Relaxed structures from a DFT study of the reaction O-SiMe3* + TiCl4 → O-TiCl3* + SiMe3Cl (inhibitor's displacement; following O-H* + SiMe3(NMe2) → O-SiMe3* + HNMe2; the grafted Si is bonded to one O of the surface) on hydroxylated α-Al2O3(0001), with 15.3 bridging OH per nm²

They can include metastable forms and reference structures, such as a clean host or a free molecule. Learned potentials proposed many of the starting structures, and made any amorphous part.

A slab (Al49Cl3H20O84Ti), relaxed in r2SCAN+rVV10 with the first 35 atoms held:
157
Lattice="12.5758 0 0 -6.2879 10.891 0 0 0 25" pbc="T T F"
Al 0.001 0 6
Al 8.085 1.556 6
Al 3.594 3.112 6
Al -0.897 4.668 6
Al 7.187 6.224 6
Al 2.696 7.78 6
Al -1.796 9.335 6
O 11.002 0.59 6.137
O 1.299 1.069 6.137
O 3.871 1.453 6.137
O 6.511 2.146 6.137
O 9.383 2.625 6.137
O -0.621 3.009 6.137
O 2.019 3.702 6.137
O 4.892 4.181 6.137
O 7.464 4.565 6.137
O -2.472 5.258 6.137
O 0.401 5.737 6.137
O 2.972 6.121 6.137
O 5.612 6.814 6.137
O -4.091 7.293 6.137
O -1.519 7.677 6.137
O 1.121 8.369 6.137
O 3.994 8.848 6.137
O 6.565 9.233 6.137
O -3.37 9.925 6.137
O -0.498 10.404 6.137
O 2.074 10.788 6.137
Al 5.39 1.038 7.002
Al 0.899 2.594 7.002
Al 8.984 4.149 7.002
Al 4.492 5.705 7.002
Al 0.001 7.261 7.002
Al -4.49 8.817 7.002
Al 3.594 10.373 7.002
Al 2.696 0.519 7.282
Al 10.779 2.075 7.282
Al 6.29 3.63 7.282
Al 1.796 5.187 7.279
Al -2.694 6.742 7.28
Al 5.391 8.299 7.281
Al 0.897 9.856 7.282
O 4.275 0.065 8.282
O 6.787 0.558 8.277
O 9.598 0.932 8.278
O -0.215 1.621 8.279
O 2.298 2.118 8.28
O 5.105 2.488 8.277
O 7.867 3.177 8.28
O 10.38 3.67 8.274
O 0.617 4.047 8.281
O 3.375 4.737 8.284
O 5.888 5.228 8.278
O 8.699 5.6 8.276
O -1.113 6.289 8.278
O 1.403 6.781 8.279
O 4.203 7.156 8.28
O 6.97 7.844 8.278
O -3.092 8.338 8.277
O -0.283 8.711 8.281
O 2.481 9.399 8.287
O 4.991 9.892 8.282
O -4.774 10.269 8.277
Al 0.004 0.002 9.149
Al 3.598 3.11 9.147
Al -0.904 4.664 9.149
Al 7.191 6.222 9.148
Al 2.694 7.778 9.146
Al 8.084 1.555 9.155
Al -1.798 9.334 9.157
Al 5.387 1.034 9.614
Al 0.894 2.594 9.614
Al 8.977 4.149 9.618
Al 4.494 5.701 9.605
Al -0.011 7.267 9.609
Al -4.486 8.815 9.609
Al 3.591 10.379 9.616
O 8.356 0.125 10.455
O 11.187 0.477 10.468
O 1.115 0.966 10.468
O 3.862 1.668 10.466
O 6.689 2.033 10.466
O 9.197 2.519 10.467
O -0.627 3.234 10.451
O 2.213 3.597 10.473
O 4.694 4.066 10.462
O 7.45 4.789 10.457
O -2.285 5.146 10.462
O 0.221 5.647 10.461
O 2.984 6.349 10.493
O 5.78 6.717 10.457
O 8.294 7.183 10.462
O -1.527 7.898 10.463
O 1.307 8.248 10.467
O 3.819 8.735 10.485
O 6.571 9.462 10.454
O -3.187 9.809 10.469
O -0.687 10.293 10.465
Al 2.694 0.502 11.402
Al 10.779 2.079 11.4
Al 6.289 3.618 11.406
Al 1.789 5.193 11.356
Al -2.697 6.734 11.4
Al 5.421 8.308 11.353
Al 0.892 9.864 11.386
Al 12.552 0.028 11.721
Al 8.062 1.58 11.732
Al 3.569 3.091 11.712
Al -0.908 4.687 11.721
Al 7.164 6.234 11.716
Al 2.662 7.82 11.715
Al -1.814 9.343 11.735
O 0.658 4.226 12.512
H 4.192 5.095 12.473
O 5.974 5.131 12.512
O 6.917 0.45 12.592
O 9.603 1.096 12.567
O -0.426 1.539 12.624
O 2.435 2.007 12.613
O 5.098 2.67 12.585
O 7.649 3.098 12.617
O -2.033 3.561 12.604
O 3.288 4.712 12.626
O 8.694 5.76 12.56
O -1.323 6.202 12.62
O 6.739 7.754 12.603
O -2.953 8.218 12.603
O -0.263 8.853 12.559
O 2.257 9.345 12.577
O 5.146 9.758 12.605
H 2.99 9.978 12.648
O -4.777 10.432 12.571
O -2.224 10.867 12.626
H 4.815 0.592 12.671
H 0.327 2.152 12.662
H 8.379 3.735 12.673
O 1.698 6.61 12.734
H -0.601 6.846 12.681
H 7.491 8.368 12.654
O 4.131 7.343 12.767
H 5.562 9.527 13.441
H 7.236 0.192 13.46
H 9.773 1.297 13.487
H 2.777 1.766 13.478
H 5.25 2.939 13.494
H -1.696 3.312 13.468
H 0.753 4.4 13.459
H 5.974 5.065 13.478
H 8.849 5.939 13.487
H -2.627 7.957 13.467
H 4.333 7.976 13.466
H -0.05 9.026 13.477
H -4.604 10.664 13.483
Ti 2.771 6.155 14.137
Cl 4.701 5.304 15.217
Cl 1.348 4.905 15.384
Cl 2.709 8.018 15.407

A slab (Al49Cl3H20O84Ti), relaxed in r2SCAN+rVV10 with the first 35 atoms held:
157
Lattice="12.5758 0 0 -6.2879 10.891 0 0 0 25" pbc="T T F"
Al 0.001 0 6
Al 8.085 1.556 6
Al 3.594 3.112 6
Al -0.897 4.668 6
Al 7.187 6.224 6
Al 2.696 7.78 6
Al -1.796 9.335 6
O 11.002 0.59 6.137
O 1.299 1.069 6.137
O 3.871 1.453 6.137
O 6.511 2.146 6.137
O 9.383 2.625 6.137
O -0.621 3.009 6.137
O 2.019 3.702 6.137
O 4.892 4.181 6.137
O 7.464 4.565 6.137
O -2.472 5.258 6.137
O 0.401 5.737 6.137
O 2.972 6.121 6.137
O 5.612 6.814 6.137
O -4.091 7.293 6.137
O -1.519 7.677 6.137
O 1.121 8.369 6.137
O 3.994 8.848 6.137
O 6.565 9.233 6.137
O -3.37 9.925 6.137
O -0.498 10.404 6.137
O 2.074 10.788 6.137
Al 5.39 1.038 7.002
Al 0.899 2.594 7.002
Al 8.984 4.149 7.002
Al 4.492 5.705 7.002
Al 0.001 7.261 7.002
Al -4.49 8.817 7.002
Al 3.594 10.373 7.002
Al 2.695 0.516 7.282
Al 10.778 2.073 7.282
Al 6.292 3.629 7.281
Al 1.797 5.19 7.277
Al -2.695 6.744 7.281
Al 5.392 8.299 7.281
Al 0.899 9.856 7.282
O 4.274 0.069 8.286
O 6.786 0.56 8.281
O 9.597 0.933 8.281
O -0.216 1.623 8.285
O 2.295 2.116 8.281
O 5.106 2.489 8.282
O 7.871 3.174 8.284
O 10.387 3.664 8.28
O 0.613 4.045 8.283
O 3.378 4.731 8.278
O 5.893 5.222 8.276
O 8.703 5.596 8.278
O -1.114 6.291 8.277
O 1.4 6.785 8.277
O 4.211 7.155 8.272
O 6.974 7.843 8.276
O -3.092 8.341 8.275
O -0.285 8.716 8.28
O 2.475 9.403 8.278
O 4.992 9.895 8.276
O -4.777 10.27 8.278
Al 3.598 3.11 9.139
Al -0.904 4.669 9.144
Al 2.701 7.789 9.15
Al 8.086 1.551 9.161
Al 7.195 6.221 9.152
Al -1.801 9.336 9.16
Al 6.286 10.886 9.154
Al 5.388 1.035 9.621
Al 0.892 2.581 9.606
Al 8.981 4.141 9.619
Al 4.512 5.708 9.596
Al -0.009 7.282 9.606
Al -4.493 8.814 9.612
Al 3.588 10.374 9.619
O 2.98 6.347 10.43
O 5.812 6.696 10.445
O 8.356 0.121 10.468
O 11.185 0.477 10.471
O 1.103 0.96 10.47
O 3.853 1.683 10.47
O 6.69 2.035 10.474
O 9.206 2.518 10.48
O -0.594 3.232 10.501
O 2.198 3.607 10.462
O 4.697 4.079 10.474
O 7.461 4.781 10.465
O -2.278 5.134 10.458
O 0.215 5.639 10.452
O 8.305 7.181 10.458
O -1.528 7.905 10.454
O 1.306 8.247 10.476
O 3.803 8.738 10.453
O 6.559 9.447 10.458
O -3.192 9.814 10.468
O -0.687 10.297 10.476
Al 1.813 5.232 11.256
Al 2.679 0.511 11.396
Al 10.789 2.067 11.42
Al 6.294 3.626 11.409
Al -2.694 6.741 11.382
Al 5.391 8.277 11.388
Al 0.9 9.851 11.407
Al 8.065 1.573 11.738
Al 3.584 3.124 11.703
Al -0.907 4.694 11.718
Al 7.172 6.236 11.723
Al 2.68 7.797 11.742
Al -1.822 9.363 11.739
Al 6.244 10.861 11.725
O 4.236 7.302 12.494
O 4.039 0.006 12.619
O 6.927 0.443 12.604
O 9.605 1.109 12.578
O 2.351 2.075 12.568
O 5.089 2.66 12.58
O 7.653 3.095 12.632
O -1.98 3.556 12.629
O 3.186 4.678 12.631
O 6.016 5.118 12.588
H 3.962 5.278 12.624
O 8.713 5.752 12.557
O -1.319 6.214 12.573
O 6.771 7.754 12.613
O -2.947 8.222 12.606
O -0.277 8.862 12.564
O 2.262 9.308 12.628
O 5.112 9.744 12.589
O -4.774 10.447 12.566
H 4.787 0.623 12.673
O -0.453 1.462 12.669
H 1.047 3.448 12.745
H 8.388 3.729 12.669
O 0.707 4.356 12.654
O 1.628 6.601 12.658
H -0.619 6.88 12.655
H 7.527 8.363 12.651
H 3.024 9.908 12.681
H 0.395 1.9 12.794
H 4.364 7.333 13.447
H 7.245 0.179 13.471
H 9.779 1.308 13.498
H 2.558 1.962 13.506
H 5.23 2.872 13.504
H -1.652 3.336 13.505
H 6.294 4.901 13.481
H 8.895 5.967 13.472
H -2.603 7.958 13.463
H -0.072 8.969 13.494
H 5.406 9.465 13.459
H -4.581 10.604 13.49
Ti 1.752 5.531 14.123
Cl 1.849 3.454 15.239
Cl 3.499 6.401 15.287
Cl 0.092 6.386 15.356

A slab (Al49Cl3H20O84Ti), relaxed in r2SCAN+rVV10 with the first 35 atoms held:
157
Lattice="12.5758 0 0 -6.2879 10.891 0 0 0 25" pbc="T T F"
Al 0.001 0 6
Al 8.085 1.556 6
Al 3.594 3.112 6
Al -0.897 4.668 6
Al 7.187 6.224 6
Al 2.696 7.78 6
Al -1.796 9.335 6
O 11.002 0.59 6.137
O 1.299 1.069 6.137
O 3.871 1.453 6.137
O 6.511 2.146 6.137
O 9.383 2.625 6.137
O -0.621 3.009 6.137
O 2.019 3.702 6.137
O 4.892 4.181 6.137
O 7.464 4.565 6.137
O -2.472 5.258 6.137
O 0.401 5.737 6.137
O 2.972 6.121 6.137
O 5.612 6.814 6.137
O -4.091 7.293 6.137
O -1.519 7.677 6.137
O 1.121 8.369 6.137
O 3.994 8.848 6.137
O 6.565 9.233 6.137
O -3.37 9.925 6.137
O -0.498 10.404 6.137
O 2.074 10.788 6.137
Al 5.39 1.038 7.002
Al 0.899 2.594 7.002
Al 8.984 4.149 7.002
Al 4.492 5.705 7.002
Al 0.001 7.261 7.002
Al -4.49 8.817 7.002
Al 3.594 10.373 7.002
Al 2.695 0.517 7.28
Al 10.779 2.077 7.283
Al 6.293 3.63 7.283
Al 1.795 5.183 7.273
Al -2.696 6.743 7.284
Al 5.397 8.301 7.281
Al 0.896 9.86 7.281
O 4.28 0.065 8.281
O 6.793 0.557 8.282
O 9.595 0.933 8.285
O -0.218 1.621 8.284
O 2.299 2.107 8.263
O 5.112 2.485 8.272
O 7.872 3.178 8.282
O 10.387 3.67 8.282
O 0.613 4.047 8.276
O 3.373 4.738 8.286
O 5.891 5.23 8.275
O 8.703 5.6 8.28
O -1.113 6.293 8.28
O 1.399 6.79 8.272
O 4.205 7.152 8.278
O 6.969 7.845 8.277
O -3.091 8.34 8.277
O -0.277 8.714 8.293
O 2.47 9.404 8.283
O 4.991 9.9 8.275
O -4.777 10.266 8.277
Al 3.604 3.091 9.139
Al 2.695 7.784 9.101
Al 8.082 1.562 9.165
Al -0.902 4.667 9.16
Al 7.193 6.224 9.159
Al -1.804 9.34 9.16
Al 6.292 10.882 9.164
Al 5.396 1.035 9.625
Al 0.881 2.565 9.595
Al 8.985 4.153 9.627
Al 4.512 5.698 9.608
Al -0.019 7.281 9.607
Al -4.495 8.821 9.617
Al 3.6 10.407 9.615
O 2.21 3.545 10.411
O 4.706 4.065 10.442
O 0.234 5.662 10.444
O 3.84 8.758 10.425
O 8.366 0.112 10.485
O 11.193 0.494 10.475
O 1.112 0.956 10.462
O 3.872 1.673 10.465
O 6.706 2.032 10.469
O 9.218 2.524 10.476
O -0.587 3.26 10.49
O 7.457 4.788 10.462
O -2.273 5.155 10.471
O 2.926 6.371 10.466
O 5.792 6.706 10.459
O 8.291 7.186 10.459
O -1.529 7.911 10.466
O 1.303 8.235 10.531
O 6.563 9.454 10.47
O -3.188 9.824 10.464
O -0.678 10.296 10.482
Al 1.83 5.093 11.206
Al 2.689 0.53 11.407
Al 10.81 2.104 11.424
Al 6.291 3.623 11.42
Al -2.721 6.754 11.392
Al 5.425 8.286 11.429
Al 0.887 9.865 11.43
Al 2.789 7.907 11.614
Al 12.546 0.009 11.741
Al 8.089 1.583 11.74
Al 3.598 3.139 11.721
Al 7.156 6.223 11.739
Al -1.833 9.369 11.734
Al -0.892 4.757 11.757
O 3.154 4.734 12.493
H 3.914 5.336 12.55
O 4.165 7.332 12.533
O 4.058 0.004 12.626
O 6.946 0.447 12.607
O 9.629 1.13 12.589
O -0.397 1.545 12.634
O 2.4 2.064 12.575
O 5.102 2.666 12.577
O 7.662 3.095 12.62
O -1.962 3.591 12.639
O 0.71 4.627 12.573
O 6.001 5.116 12.564
O 8.702 5.759 12.557
O -1.371 6.271 12.616
O 6.765 7.749 12.626
O -2.991 8.254 12.588
O -0.294 8.852 12.6
O 2.228 9.248 12.646
O 5.12 9.769 12.597
O -4.769 10.457 12.572
H 4.784 0.648 12.67
H 0.412 2.081 12.665
H 8.379 3.745 12.686
H -0.702 6.965 12.698
H 7.524 8.355 12.669
H 2.981 9.843 12.815
H 1.057 4.413 13.45
H 7.184 0.282 13.521
H 9.778 1.363 13.506
H 2.639 1.903 13.493
H 5.258 2.906 13.501
H -1.628 3.34 13.503
H 6.122 4.918 13.501
H 8.872 5.93 13.483
H 4.202 7.174 13.506
H -2.7 7.994 13.464
H -0.147 9.119 13.509
H 5.381 9.476 13.474
H -4.594 10.649 13.493
O 3.881 6.461 14.976
Cl 5.555 3.792 15.547
Cl 1.825 3.94 15.494
Ti 3.734 5.142 15.937
Cl 3.739 5.795 18.062
